Relaxed structures: Pt(001) on ScPO4(100) (zircon structure)

The metal film is strained to fit the substrate, and the learned potential PET-MAD placed it. DFT then relaxed the substrate's upper half and the film's two nearest planes, with the rest of the film rigid.

The interface (48 O, 12 P, 40 Pt and 12 Sc atoms), relaxed in r2SCAN+rVV10:
112
Lattice="5.7897 0 0 0 13.1301 0 0 0 27.9284" pbc="T T F"
O 3.948 0.001 5.501
O 3.288 3.282 5.5
O 3.948 6.566 5.501
O 3.288 9.847 5.5
P 2.901 0 6.591
O 1.878 1.169 6.576
O 5.36 2.115 6.573
P 4.336 3.283 6.59
O 5.359 4.452 6.573
O 1.876 5.397 6.571
P 2.901 6.565 6.591
O 1.878 7.734 6.576
O 5.36 8.68 6.573
P 4.336 9.848 6.59
O 5.359 11.017 6.573
O 1.876 11.962 6.571
Sc 5.697 0 6.744
Sc 1.54 3.284 6.745
Sc 5.697 6.565 6.744
Sc 1.54 9.849 6.745
O 3.431 3.284 7.872
O 3.805 6.563 7.872
O 3.431 9.849 7.872
O 3.805 13.128 7.872
O 0.467 -0.001 8.785
O 0.98 3.283 8.785
O 0.467 6.564 8.785
O 0.98 9.848 8.785
P 1.447 0 9.972
Sc 4.342 0 9.972
O 2.422 1.187 9.972
O 4.815 2.095 9.972
P 0 3.283 9.972
Sc 2.895 3.283 9.972
O 4.815 4.47 9.972
O 2.422 5.378 9.972
P 1.447 6.565 9.972
Sc 4.342 6.565 9.972
O 2.422 7.752 9.972
O 4.815 8.66 9.972
P 0 9.847 9.972
Sc 2.895 9.847 9.972
O 4.815 11.035 9.972
O 2.422 11.943 9.972
O 0.472 0.007 11.167
O 0.976 3.274 11.166
O 0.472 6.561 11.161
O 0.979 9.85 11.159
O 3.857 6.547 12.034
O 3.386 9.858 12.03
O 3.849 0.019 12.068
O 3.389 3.254 12.065
O 5.354 4.464 13.249
P 2.88 6.567 13.216
O 1.901 7.746 13.226
O 5.348 8.652 13.214
P 4.367 9.83 13.208
O 1.909 1.17 13.329
O 5.327 2.1 13.326
Sc 1.472 3.286 13.28
P 4.357 3.294 13.261
O 1.901 5.385 13.258
Sc 5.785 6.565 13.277
Sc 1.462 9.835 13.27
O 5.341 11.014 13.254
O 1.885 11.936 13.25
P 2.881 13.107 13.265
Sc 5.763 13.115 13.28
O 3.337 3.366 14.41
O 3.907 6.589 14.362
O 3.347 9.793 14.359
O 3.895 13.03 14.419
Pt 0.72 1.548 16.445
Pt 0.738 4.17 16.427
Pt 3.741 4.209 16.433
Pt 0.649 6.805 16.385
Pt 3.374 6.857 16.393
Pt 0.838 9.439 16.367
Pt 3.899 9.456 16.375
Pt 0.666 12.058 16.42
Pt 3.474 12.07 16.437
Pt 3.608 1.574 16.599
Pt 2.133 0.243 18.425
Pt 5.073 0.233 18.405
Pt 2.15 2.892 18.407
Pt 5.087 2.882 18.425
Pt 2.152 5.506 18.379
Pt 5.03 5.511 18.362
Pt 2.177 8.126 18.372
Pt 5.052 8.127 18.355
Pt 2.193 10.743 18.359
Pt 5.073 10.745 18.398
Pt 0.717 1.56 20.337
Pt 3.612 1.56 20.337
Pt 0.717 4.186 20.337
Pt 3.612 4.186 20.337
Pt 0.717 6.812 20.337
Pt 3.612 6.812 20.337
Pt 0.717 9.438 20.337
Pt 3.612 9.438 20.337
Pt 0.717 12.064 20.337
Pt 3.612 12.064 20.337
Pt 2.164 0.248 22.3
Pt 5.059 0.248 22.3
Pt 2.164 2.874 22.3
Pt 5.059 2.874 22.3
Pt 2.164 5.5 22.3
Pt 5.059 5.5 22.3
Pt 2.164 8.126 22.3
Pt 5.059 8.126 22.3
Pt 2.164 10.752 22.3
Pt 5.059 10.752 22.3

The substrate's slab alone (48 O, 12 P and 12 Sc atoms), relaxed in r2SCAN+rVV10:
72
Lattice="5.7897 0 0 0 13.1301 0 0 0 27.9284" pbc="T T F"
O 3.948 0.001 5.501
O 3.288 3.282 5.5
O 3.948 6.566 5.501
O 3.288 9.847 5.5
P 2.901 0 6.591
O 1.878 1.169 6.576
O 5.36 2.115 6.573
P 4.336 3.283 6.59
O 5.359 4.452 6.573
O 1.876 5.397 6.571
P 2.901 6.565 6.591
O 1.878 7.734 6.576
O 5.36 8.68 6.573
P 4.336 9.848 6.59
O 5.359 11.017 6.573
O 1.876 11.962 6.571
Sc 5.697 0 6.744
Sc 1.54 3.284 6.745
Sc 5.697 6.565 6.744
Sc 1.54 9.849 6.745
O 3.431 3.284 7.872
O 3.805 6.563 7.872
O 3.431 9.849 7.872
O 3.805 13.128 7.872
O 0.467 -0.001 8.785
O 0.98 3.283 8.785
O 0.467 6.564 8.785
O 0.98 9.848 8.785
P 1.447 0 9.972
Sc 4.342 0 9.972
O 2.422 1.187 9.972
O 4.815 2.095 9.972
P 0 3.283 9.972
Sc 2.895 3.283 9.972
O 4.815 4.47 9.972
O 2.422 5.378 9.972
P 1.447 6.565 9.972
Sc 4.342 6.565 9.972
O 2.422 7.752 9.972
O 4.815 8.66 9.972
P 0 9.847 9.972
Sc 2.895 9.847 9.972
O 4.815 11.035 9.972
O 2.422 11.943 9.972
O 0.466 0 11.157
O 0.981 3.283 11.157
O 0.466 6.565 11.157
O 0.981 9.848 11.157
O 3.432 3.284 12.069
O 3.805 6.562 12.068
O 3.432 9.849 12.069
O 3.805 13.127 12.068
Sc 5.698 -0.001 13.2
Sc 1.543 3.283 13.199
Sc 5.698 6.564 13.2
Sc 1.543 9.848 13.199
P 2.901 -0.001 13.35
O 1.88 1.169 13.364
O 5.36 2.113 13.367
P 4.337 3.282 13.351
O 5.36 4.45 13.369
O 1.876 5.397 13.369
P 2.901 6.564 13.35
O 1.88 7.734 13.364
O 5.36 8.678 13.367
P 4.337 9.847 13.351
O 5.36 11.015 13.369
O 1.876 11.962 13.369
O 3.949 -0.001 14.44
O 3.29 3.28 14.441
O 3.949 6.564 14.44
O 3.29 9.845 14.441

The strained film alone (40 Pt atoms), relaxed in r2SCAN+rVV10:
40
Lattice="5.7897 0 0 0 13.1301 0 0 0 27.9284" pbc="T T F"
Pt 0.285 1.607 16.773
Pt 3.18 1.607 16.773
Pt 0.285 4.233 16.773
Pt 3.18 4.233 16.773
Pt 0.285 6.859 16.773
Pt 3.18 6.859 16.773
Pt 0.285 9.485 16.773
Pt 3.18 9.485 16.773
Pt 0.285 12.111 16.773
Pt 3.18 12.111 16.773
Pt 1.733 0.296 18.694
Pt 4.628 0.296 18.694
Pt 1.733 2.922 18.694
Pt 4.628 2.922 18.694
Pt 1.733 5.548 18.694
Pt 4.628 5.548 18.694
Pt 1.733 8.174 18.694
Pt 4.628 8.174 18.694
Pt 1.733 10.8 18.694
Pt 4.628 10.8 18.694
Pt 0.288 1.611 20.637
Pt 3.183 1.611 20.637
Pt 0.288 4.237 20.637
Pt 3.183 4.237 20.637
Pt 0.288 6.863 20.637
Pt 3.183 6.863 20.637
Pt 0.288 9.489 20.637
Pt 3.183 9.489 20.637
Pt 0.288 12.115 20.637
Pt 3.183 12.115 20.637
Pt 1.735 0.298 22.599
Pt 4.63 0.298 22.599
Pt 1.735 2.924 22.599
Pt 4.63 2.924 22.599
Pt 1.735 5.55 22.599
Pt 4.63 5.55 22.599
Pt 1.735 8.176 22.599
Pt 4.63 8.176 22.599
Pt 1.735 10.802 22.599
Pt 4.63 10.802 22.599
